Relaxed structures from a DFT study of the asymmetric 55.9° tilt grain boundary about [110], (-1 1 11)/(-7 7 5) in CsCl-type RuAl

They can include metastable forms and reference structures, such as a clean host or a free molecule. Learned potentials proposed many of the starting structures, and made any amorphous part.

A form of the boundary (177 Al and 177 Ru atoms), relaxed in r2SCAN:
354
Lattice="4.2186 0 0.0013 2.1093 23.3935 0.0111 -0.0046 -3.5906 48.1548" pbc="T T T"
Ru 3.164 22.347 0.144
Al 1.055 9.614 0.264
Ru 5.273 20.258 0.422
Al 3.165 7.522 0.525
Ru 3.164 18.162 0.692
Al 1.055 5.428 0.781
Ru 5.273 16.058 0.956
Al 3.165 3.324 1.053
Ru 3.164 13.975 1.217
Al 1.055 1.226 1.339
Ru 5.273 11.887 1.486
Al 5.273 22.536 1.624
Ru 3.165 9.807 1.748
Al 3.164 20.448 1.9
Ru 1.055 7.714 2
Al 5.274 18.351 2.166
Ru 3.165 5.614 2.253
Al 3.163 16.258 2.431
Ru 1.056 3.516 2.522
Al 5.274 14.153 2.708
Ru 3.164 1.416 2.815
Al 3.164 12.078 2.976
Ru 3.165 22.719 3.116
Al 1.056 9.993 3.237
Ru 5.274 20.631 3.386
Al 3.164 7.924 3.475
Ru 3.165 18.548 3.644
Al 1.057 5.816 3.722
Ru 5.273 16.448 3.908
Al 3.165 3.698 3.988
Ru 3.165 14.358 4.179
Al 1.056 1.588 4.289
Ru 5.273 12.253 4.471
Al 5.274 22.893 4.595
Ru 3.166 10.189 4.738
Al 3.165 20.83 4.867
Ru 1.055 8.101 4.973
Al 5.274 18.744 5.134
Ru 3.166 6.03 5.174
Ru 1.055 3.884 5.422
Al 3.163 16.664 5.373
Al 5.275 14.521 5.658
Ru 3.167 1.757 5.761
Al 3.164 12.454 5.948
Ru 1.056 -0.32 6.108
Al 1.057 10.336 6.242
Ru 5.275 21.034 6.4
Al 3.164 8.304 6.47
Al 1.058 6.199 6.644
Ru 3.165 18.968 6.607
Al 3.164 4.137 6.799
Ru 5.273 16.815 6.833
Ru 3.166 14.749 7.1
Al 1.059 1.892 7.22
Ru 5.274 12.605 7.452
Al 3.165 -0.108 7.709
Ru 3.166 10.578 7.79
Al 3.165 21.277 7.927
Ru 1.056 8.444 8.044
Ru 3.168 6.367 8.129
Al 5.275 19.082 8.081
Ru 1.056 4.178 8.256
Al 3.164 17.03 8.257
Ru 3.169 2.277 8.529
Al 5.275 14.815 8.614
Al 3.165 12.928 8.808
Al 1.057 10.723 9.2
Ru 1.056 0.283 9.438
Al 3.166 8.672 9.425
Ru 5.275 21.373 9.409
Al 1.058 6.3 9.541
Al 3.165 4.398 9.608
Ru 3.166 19.278 9.563
Ru 5.274 17.045 9.724
Ru 3.165 15.104 10.001
Al 3.164 1.483 10.692
Ru 1.055 3.025 10.83
Al 3.166 11.348 10.818
Ru 5.275 12.913 10.792
Ru 3.167 6.564 10.929
Al 5.275 19.213 10.931
Al 3.166 21.479 10.908
Ru 1.057 8.37 11.039
Al 3.164 17.234 11.063
Ru 3.166 -0.688 11.671
Ru 3.166 9.178 12.048
Al 3.166 4.308 12.1
Al 3.166 14.125 12.14
Al 1.056 0.754 12.286
Ru 5.276 15.673 12.31
Ru 1.057 5.879 12.397
Ru 3.166 19.309 12.421
Al 1.056 10.696 12.521
Ru 3.166 2.069 13.066
Al 5.275 20.649 13.132
Ru 3.166 11.915 13.185
Al 3.166 7.012 13.424
Al 1.057 3.449 13.648
Al 3.165 16.917 13.581
Ru 3.165 21.921 13.569
Ru 1.056 8.394 13.817
Al 5.276 13.354 13.82
Ru 5.275 18.301 14.03
Al 3.165 -0.175 14.309
Ru 3.166 4.74 14.475
Ru 3.167 14.64 14.546
Al 3.166 9.712 14.588
Ru 1.056 1.17 14.901
Al 3.165 19.635 14.943
Al 1.057 6.112 15.077
Ru 5.275 11.072 15.106
Al 5.276 15.994 15.193
Al 3.165 2.461 15.648
Ru 5.275 20.971 15.564
Ru 3.166 7.446 15.827
Al 3.166 12.377 15.808
Ru 3.166 17.307 16.015
Al 1.056 -1.092 16.161
Ru 1.056 3.828 16.271
Al 1.057 8.816 16.405
Ru 5.275 13.728 16.44
Al 5.276 18.644 16.64
Ru 3.166 0.21 16.857
Al 3.165 5.147 17.008
Ru 3.166 10.119 17.09
Al 3.166 15.019 17.159
Ru 3.166 19.993 17.405
Al 1.057 1.553 17.48
Ru 1.056 6.51 17.636
Al 5.276 11.458 17.69
Ru 5.275 16.369 17.832
Al 5.275 21.331 18.082
Ru 3.167 2.872 18.195
Al 3.166 7.839 18.345
Ru 3.168 12.763 18.389
Al 3.166 17.692 18.559
Ru 1.057 -0.728 18.723
Al 1.058 4.22 18.836
Ru 1.057 9.173 18.965
Al 5.277 14.091 19.033
Ru 5.275 19.029 19.23
Al 3.166 0.596 19.403
Ru 3.168 5.544 19.537
Al 3.166 10.49 19.637
Ru 3.168 15.412 19.738
Al 3.166 20.374 19.934
Ru 1.057 1.936 20.055
Al 1.058 6.886 20.188
Ru 5.276 11.819 20.279
Al 5.277 16.745 20.41
Ru 5.276 21.705 20.606
Al 3.166 3.262 20.744
Ru 3.168 8.208 20.872
Al 3.167 13.139 20.954
Ru 3.167 18.076 21.107
Al 1.058 -0.349 21.269
Ru 1.058 4.598 21.404
Al 1.059 9.541 21.52
Ru 5.276 14.468 21.62
Al 5.277 19.413 21.783
Ru 3.169 0.981 21.946
Al 3.168 5.925 22.088
Ru 3.168 10.865 22.184
Al 3.167 15.795 22.302
Ru 3.167 20.751 22.467
Al 1.059 2.316 22.614
Ru 1.059 7.256 22.748
Al 5.278 12.192 22.846
Ru 5.277 17.128 22.979
Al 3.168 -1.308 23.147
Ru 3.169 3.644 23.295
Al 3.169 8.586 23.42
Ru 3.168 13.52 23.514
Al 3.168 18.462 23.659
Ru 1.059 0.031 23.819
Al 1.06 4.978 23.969
Ru 1.059 9.912 24.078
Al 5.278 14.847 24.187
Ru 5.278 19.793 24.338
Al 3.169 1.362 24.497
Ru 3.169 6.304 24.642
Al 3.169 11.239 24.737
Ru 3.168 16.18 24.861
Al 3.17 21.132 25.009
Ru 1.061 2.696 25.177
Al 1.06 7.633 25.311
Ru 5.279 12.569 25.409
Al 5.278 17.508 25.542
Ru 3.17 -0.926 25.689
Al 3.17 4.029 25.854
Ru 3.169 8.96 25.972
Al 3.17 13.899 26.069
Ru 3.169 18.843 26.211
Al 1.061 0.412 26.373
Ru 1.061 5.356 26.537
Al 5.279 10.283 26.636
Ru 5.28 15.226 26.753
Al 5.279 20.174 26.887
Ru 3.17 1.749 27.05
Al 3.171 6.685 27.202
Ru 3.17 11.617 27.285
Al 3.171 16.563 27.413
Ru 1.061 -1.881 27.55
Al 1.061 3.08 27.747
Ru 1.061 8.005 27.878
Al 5.279 12.938 27.968
Ru 5.281 17.889 28.102
Al 3.171 -0.549 28.223
Ru 3.17 4.412 28.418
Al 3.171 9.335 28.52
Ru 3.169 14.28 28.619
Al 3.172 19.229 28.754
Ru 1.062 0.795 28.926
Al 1.061 5.734 29.123
Ru 5.28 10.651 29.191
Al 5.279 15.605 29.32
Ru 5.281 20.552 29.434
Al 3.172 2.132 29.597
Ru 3.17 7.061 29.767
Al 3.172 11.985 29.812
Ru 3.17 16.953 29.961
Al 1.062 -1.506 30.074
Ru 1.062 3.455 30.325
Al 1.062 8.367 30.466
Ru 5.282 13.314 30.521
Al 5.28 18.272 30.677
Ru 3.172 -0.168 30.751
Al 3.172 4.806 30.997
Ru 3.171 9.705 31.067
Al 3.172 14.677 31.149
Ru 3.171 19.614 31.299
Al 1.062 1.18 31.516
Ru 1.062 6.097 31.716
Al 5.28 11.008 31.752
Ru 5.281 15.996 31.885
Al 5.281 20.917 31.995
Ru 3.171 2.517 32.142
Al 3.172 7.448 32.348
Ru 3.171 12.378 32.329
Al 3.172 17.364 32.509
Ru 1.063 -1.146 32.592
Al 1.062 3.831 32.963
Ru 1.062 8.753 33.051
Al 5.281 13.713 33.08
Al 3.172 0.19 33.213
Ru 5.282 18.654 33.255
Ru 3.171 5.184 33.61
Al 3.172 10.113 33.568
Ru 3.171 15.085 33.681
Al 3.172 20 33.848
Ru 1.063 1.524 34.127
Al 1.062 6.47 34.337
Ru 5.281 11.43 34.339
Al 5.281 16.376 34.508
Ru 3.172 -2.097 34.587
Al 3.172 2.908 34.575
Al 3.172 12.812 34.732
Al 1.063 -0.824 35.024
Ru 3.172 7.91 34.972
Ru 3.172 17.756 35.09
Al 1.063 9.128 35.634
Ru 3.172 0.516 35.735
Ru 1.062 4.152 35.846
Ru 5.281 13.945 35.759
Al 5.281 19.07 35.87
Al 3.171 5.7 36.017
Ru 3.172 10.647 36.108
Al 3.172 15.517 36.057
Ru 3.172 20.513 36.486
Al 3.173 2.59 37.094
Ru 5.281 11.455 37.117
Al 3.172 -1.654 37.248
Al 1.062 0.611 37.225
Ru 3.171 13.261 37.227
Al 3.171 8.476 37.339
Ru 5.282 16.799 37.327
Ru 1.063 6.911 37.364
Al 3.173 18.342 37.464
Ru 3.172 4.72 38.155
Ru 1.064 2.779 38.433
Al 3.173 15.426 38.549
Ru 3.171 0.547 38.593
Al 5.28 13.524 38.615
Ru 1.063 -1.548 38.747
Al 3.172 11.153 38.732
Ru 5.282 19.541 38.718
Al 5.281 9.101 38.956
Al 3.172 6.896 39.348
Al 1.062 5.009 39.542
Ru 3.169 17.547 39.628
Al 3.174 2.794 39.899
Ru 5.282 15.646 39.9
Ru 3.17 13.458 40.027
Al 1.063 0.742 40.075
Ru 5.282 11.38 40.113
Al 3.172 -1.453 40.23
Ru 3.171 9.246 40.366
Al 3.172 19.933 40.448
Ru 1.063 7.22 40.704
Al 5.278 17.933 40.936
Ru 3.172 5.076 41.056
Ru 1.065 3.01 41.323
Al 3.174 15.687 41.357
Ru 3.173 0.856 41.55
Al 5.28 13.625 41.513
Al 3.173 11.52 41.686
Ru 1.063 -1.209 41.756
Al 5.281 9.489 41.914
Ru 5.281 20.145 42.048
Al 3.173 7.371 42.209
Ru 3.17 18.068 42.395
Al 1.063 5.303 42.498
Ru 5.282 15.941 42.735
Al 3.174 3.16 42.783
Al 1.063 1.081 43.023
Ru 3.171 13.794 42.982
Ru 5.283 11.723 43.183
Al 3.173 -1.005 43.29
Ru 3.172 9.636 43.418
Al 1.063 -3.069 43.561
Ru 1.064 7.572 43.685
Al 5.281 18.236 43.868
Ru 3.172 5.467 43.977
Ru 1.065 3.376 44.249
Al 3.173 16.126 44.168
Al 5.281 14.009 44.434
Ru 3.172 1.277 44.512
Al 3.173 11.901 44.681
Ru 1.064 -0.807 44.77
Al 5.282 9.831 44.92
Ru 3.173 -2.895 45.04
Al 3.174 7.746 45.18
Ru 3.173 18.408 45.341
Al 1.063 5.672 45.448
Ru 5.282 16.308 45.634
Al 3.174 3.566 45.726
Ru 3.173 14.211 45.904
Al 1.064 1.474 45.99
Ru 5.282 12.11 46.157
Al 3.174 -0.624 46.257
Ru 3.173 10.017 46.408
Al 1.064 -2.711 46.532
Ru 1.065 7.937 46.67
Al 5.283 18.599 46.817
Ru 3.173 5.849 46.939
Al 3.173 16.5 47.104
Ru 1.065 3.766 47.2
Al 5.282 14.396 47.375
Ru 3.174 1.663 47.464
Al 3.173 12.303 47.631
Ru 1.065 -0.434 47.734
Al 5.283 10.21 47.892
Ru 3.174 -2.523 48.012
Al 3.159 8.106 48.155

A form of the boundary (178 Al and 178 Ru atoms), relaxed in r2SCAN:
356
Lattice="4.2186 0 0.0016 2.1093 23.3935 0.0035 2.0997 5.9708 48.5633" pbc="T T T"
Ru 1.055 11.697 0
Al 5.273 22.342 0.147
Ru 3.164 9.611 0.262
Al 3.163 20.244 0.428
Ru 1.055 7.523 0.523
Al 5.273 18.154 0.694
Ru 3.164 5.432 0.785
Ru 1.055 3.335 1.05
Al 3.164 16.065 0.957
Al 5.274 13.973 1.221
Ru 3.164 1.24 1.325
Al 3.164 11.883 1.486
Ru 3.163 22.534 1.617
Al 1.055 9.795 1.75
Ru 5.272 20.436 1.909
Al 3.164 7.714 2.007
Ru 3.164 18.347 2.177
Al 1.055 5.628 2.266
Ru 5.274 16.256 2.439
Al 3.164 3.541 2.521
Ru 3.165 14.164 2.701
Al 1.055 1.423 2.794
Ru 5.273 12.068 2.973
Al 5.273 22.71 3.089
Ru 3.165 9.983 3.238
Al 3.164 20.621 3.387
Ru 1.054 7.901 3.503
Al 5.273 18.542 3.659
Ru 3.165 5.829 3.75
Al 3.164 16.458 3.915
Ru 1.054 3.72 3.993
Ru 3.165 1.622 4.239
Al 5.274 14.354 4.179
Al 3.164 12.252 4.447
Ru 3.165 22.899 4.551
Al 5.275 10.152 4.736
Ru 5.273 20.803 4.886
Al 3.163 8.094 4.993
Al 1.056 6.008 5.228
Ru 3.164 18.729 5.159
Al 3.163 3.947 5.447
Ru 5.273 16.656 5.407
Ru 3.166 14.562 5.628
Al 1.056 1.798 5.694
Ru 5.274 12.43 5.908
Al 5.275 23.081 5.983
Ru 3.167 10.343 6.223
Al 3.164 20.957 6.375
Ru 1.054 8.241 6.514
Al 5.274 18.944 6.679
Ru 3.166 6.218 6.756
Ru 1.054 4.098 6.922
Al 3.165 16.878 6.894
Ru 3.166 2.025 7.114
Al 5.275 14.732 7.099
Al 3.165 12.651 7.33
Ru 3.168 23.221 7.447
Al 5.276 10.446 7.727
Al 3.164 8.491 8.022
Ru 5.274 21.22 7.969
Ru 3.166 19.181 8.242
Al 1.057 6.327 8.259
Al 3.165 4.303 8.379
Ru 5.275 16.997 8.353
Al 1.057 2.112 8.532
Ru 3.166 14.924 8.561
Al 5.278 23.571 8.672
Ru 5.275 12.764 8.784
Ru 3.166 10.797 9.169
Ru 5.275 8.516 9.691
Al 5.276 19.21 9.69
Al 3.163 21.5 9.678
Ru 1.057 4.291 9.836
Ru 3.167 6.64 9.77
Al 3.166 17.146 9.824
Ru 3.167 2.295 10.042
Al 5.275 14.97 10.017
Al 3.166 13.042 10.143
Al 5.275 10.981 10.736
Al 3.165 9.234 10.976
Ru 5.275 23.056 10.971
Al 3.167 4.658 11.184
Ru 5.276 17.129 11.265
Ru 3.167 19.402 11.257
Al 3.165 24.557 11.339
Ru 1.058 6.249 11.535
Ru 3.165 15.04 11.565
Al 5.276 20.739 12.016
Ru 3.166 11.708 12.176
Ru 3.165 2.357 12.428
Al 3.167 7.253 12.496
Ru 3.167 22.174 12.467
Ru 5.275 8.958 12.635
Al 5.275 13.431 12.718
Al 3.166 17.313 12.68
Al 1.057 3.856 12.871
Ru 5.275 18.623 13.3
Al 5.276 23.439 13.48
Ru 3.166 5.048 13.589
Al 3.166 9.911 13.815
Ru 3.165 14.906 13.918
Al 3.166 19.95 13.905
Ru 3.166 24.902 13.966
Al 1.057 6.455 14.16
Ru 5.276 11.319 14.21
Al 5.275 16.366 14.461
Ru 5.275 21.224 14.581
Al 3.166 2.812 14.925
Ru 3.166 7.727 14.904
Al 3.166 12.554 14.91
Ru 3.166 17.592 15.137
Al 3.167 22.585 15.189
Ru 1.057 4.155 15.429
Ru 5.275 14.035 15.422
Al 5.275 9.092 15.526
Al 5.275 18.958 15.854
Ru 5.276 23.895 15.953
Al 3.166 5.452 16.145
Ru 3.166 10.397 16.239
Al 3.166 15.367 16.448
Ru 3.166 20.299 16.455
Al 3.166 25.244 16.599
Ru 5.275 6.812 16.736
Al 5.275 11.769 16.787
Ru 5.275 16.684 17.028
Al 5.275 21.614 17.148
Ru 3.166 3.175 17.373
Al 3.166 8.121 17.458
Ru 3.166 13.07 17.48
Al 3.166 18.02 17.697
Ru 3.166 22.958 17.802
Al 1.057 4.537 17.976
Ru 5.276 9.483 18.083
Al 5.276 14.384 18.149
Ru 5.276 19.343 18.379
Al 5.275 24.266 18.512
Ru 3.167 5.847 18.669
Al 3.166 10.807 18.768
Ru 3.166 15.724 18.925
Al 3.167 20.676 19.021
Ru 3.166 25.624 19.174
Al 5.276 7.192 19.294
Ru 5.276 12.129 19.395
Al 5.276 17.063 19.578
Ru 5.277 21.995 19.711
Al 3.166 3.565 19.891
Ru 3.167 8.517 19.991
Al 3.166 13.435 20.075
Ru 3.166 18.391 20.252
Al 3.168 23.334 20.367
Ru 5.275 4.902 20.531
Al 5.277 9.854 20.641
Ru 5.276 14.773 20.76
Al 5.276 19.718 20.926
Ru 5.277 24.663 21.058
Al 3.166 6.231 21.206
Ru 3.167 11.173 21.316
Al 3.166 16.11 21.471
Ru 3.167 21.052 21.588
Al 3.168 26.003 21.728
Ru 5.276 7.565 21.859
Al 5.277 12.5 21.97
Ru 5.276 17.436 22.134
Al 5.277 22.38 22.261
Ru 3.168 3.942 22.415
Al 3.167 8.893 22.539
Ru 3.168 13.827 22.655
Al 3.167 18.769 22.805
Ru 3.168 23.714 22.929
Al 5.277 5.28 23.079
Ru 5.276 10.224 23.201
Al 5.278 15.158 23.334
Ru 5.277 20.099 23.474
Al 5.277 25.046 23.604
Ru 3.168 6.609 23.75
Al 3.167 11.552 23.873
Ru 3.168 16.487 24.023
Al 3.168 21.43 24.146
Ru 1.059 2.988 24.281
Al 5.277 7.94 24.416
Ru 5.277 12.883 24.539
Al 5.278 17.818 24.689
Ru 5.278 22.761 24.812
Al 3.168 4.324 24.958
Ru 3.168 9.271 25.088
Al 3.168 14.212 25.228
Ru 3.169 19.146 25.361
Al 3.169 24.09 25.482
Ru 5.278 5.656 25.633
Al 5.278 10.601 25.757
Ru 5.278 15.543 25.907
Al 5.279 20.477 26.023
Ru 5.278 25.427 26.147
Al 3.169 6.99 26.301
Ru 3.17 11.934 26.428
Al 3.169 16.87 26.592
Ru 3.17 21.805 26.703
Al 5.278 3.366 26.834
Ru 5.279 8.318 26.974
Al 5.279 13.26 27.091
Ru 5.278 18.196 27.246
Al 5.28 23.139 27.356
Ru 3.168 4.707 27.504
Al 3.17 9.652 27.636
Ru 3.17 14.596 27.802
Al 3.169 19.516 27.921
Ru 3.17 24.468 28.031
Al 5.278 6.036 28.195
Ru 5.279 10.979 28.31
Al 5.279 15.935 28.487
Ru 5.278 20.853 28.571
Al 5.28 25.805 28.671
Ru 3.169 7.374 28.851
Al 3.17 12.307 28.983
Ru 3.17 17.241 29.167
Al 3.169 22.178 29.268
Ru 5.28 3.746 29.388
Al 5.279 8.694 29.541
Ru 5.279 13.646 29.636
Al 5.279 18.563 29.794
Ru 5.279 23.522 29.893
Al 3.171 5.104 30.05
Ru 3.169 10.027 30.183
Al 3.17 14.986 30.413
Ru 3.17 19.887 30.479
Al 7.388 24.833 30.586
Ru 5.28 6.412 30.759
Al 5.279 11.35 30.865
Ru 5.279 16.3 31.082
Al 5.279 21.249 31.104
Ru 5.279 26.195 31.189
Al 3.171 7.756 31.414
Ru 3.17 12.686 31.534
Al 3.17 17.601 31.775
Ru 3.17 22.558 31.826
Al 5.279 4.126 31.962
Ru 5.28 9.071 32.107
Al 5.28 14.003 32.114
Ru 5.28 18.973 32.323
Al 5.28 23.918 32.417
Ru 3.17 5.475 32.609
Al 3.17 10.412 32.708
Al 3.171 20.278 33.036
Ru 3.171 15.335 33.14
Ru 7.389 25.214 33.132
Al 5.279 6.785 33.373
Ru 5.28 11.778 33.425
Al 5.28 26.557 33.637
Al 5.279 16.816 33.652
Ru 5.28 21.643 33.657
Ru 3.17 8.146 33.981
Al 3.17 13.004 34.101
Ru 3.17 18.051 34.351
Al 7.389 22.915 34.401
Ru 5.28 4.468 34.596
Ru 5.28 14.464 34.644
Al 5.279 9.42 34.657
Al 5.28 19.459 34.747
Ru 5.28 24.322 34.973
Al 3.17 5.931 35.082
Ru 3.17 10.747 35.262
Al 7.389 25.514 35.691
Al 3.171 15.938 35.844
Al 5.279 12.057 35.882
Ru 3.171 20.412 35.927
Ru 5.278 7.196 36.095
Al 5.279 22.116 36.066
Ru 5.28 27.013 36.134
Ru 5.28 17.662 36.386
Al 3.169 8.631 36.546
Ru 5.28 14.33 36.997
Ru 7.388 23.121 37.027
Al 5.28 4.813 37.223
Ru 5.279 9.967 37.305
Ru 3.17 12.241 37.297
Al 5.279 24.712 37.378
Ru 3.171 6.314 37.59
Al 5.281 20.136 37.586
Al 3.171 18.389 37.825
Al 5.28 16.328 38.419
Al 3.171 14.4 38.545
Ru 5.279 27.075 38.52
Al 5.279 12.224 38.737
Ru 7.388 25.079 38.726
Ru 5.279 22.73 38.792
Al 5.283 7.87 38.884
Al 3.17 10.16 38.872
Ru 3.171 20.854 38.871
Ru 5.279 18.573 39.393
Ru 3.171 16.606 39.777
Al 3.168 5.799 39.889
Ru 5.28 14.446 40.001
Al 7.389 27.258 40.03
Ru 3.17 12.373 40.209
Al 5.281 25.067 40.183
Ru 5.28 10.189 40.32
Al 7.388 23.043 40.302
Al 5.282 20.879 40.54
Ru 3.172 8.15 40.592
Al 3.17 18.924 40.835
Ru 5.278 6.149 41.115
Al 5.281 16.719 41.232
Ru 5.28 27.345 41.448
Al 3.171 14.638 41.463
Ru 7.391 25.271 41.64
Al 5.281 12.492 41.668
Ru 5.279 23.152 41.805
Al 3.172 10.425 41.883
Ru 7.392 21.129 42.048
Al 5.281 8.412 42.186
Ru 5.279 19.027 42.339
Al 3.17 6.289 42.579
Ru 3.172 16.939 42.654
Ru 5.28 14.808 42.934
Al 7.389 27.572 42.868
Al 5.282 25.422 43.115
Ru 3.172 12.714 43.155
Al 7.389 23.362 43.334
Ru 5.281 10.641 43.403
Al 5.283 21.276 43.568
Ru 3.172 8.567 43.675
Al 3.171 19.218 43.826
Ru 5.281 6.471 44.011
Al 5.281 17.117 44.114
Ru 5.281 27.748 44.323
Al 3.171 15.015 44.383
Al 5.281 12.912 44.647
Ru 7.391 25.65 44.569
Ru 5.281 23.541 44.812
Al 3.172 10.828 44.902
Ru 7.391 21.468 45.059
Al 5.282 8.749 45.175
Ru 5.281 19.387 45.324
Al 3.173 6.66 45.473
Ru 3.173 17.301 45.589
Al 7.39 27.947 45.768
Ru 5.281 15.206 45.861
Al 5.282 25.829 46.041
Ru 3.172 13.114 46.123
Al 7.39 23.742 46.296
Ru 5.282 11.023 46.385
Al 5.282 21.656 46.555
Ru 3.173 8.934 46.653
Al 7.391 19.575 46.812
Ru 5.283 6.836 46.944
Al 5.282 17.487 47.076
Ru 5.282 28.129 47.237
Al 3.172 15.397 47.341
Ru 7.391 26.035 47.512
Al 5.281 13.305 47.604
Ru 5.281 23.938 47.777
Al 3.173 11.216 47.868
Ru 7.391 21.846 48.039
Al 5.282 9.126 48.134
Ru 5.282 19.758 48.3
Al 3.173 7.028 48.415
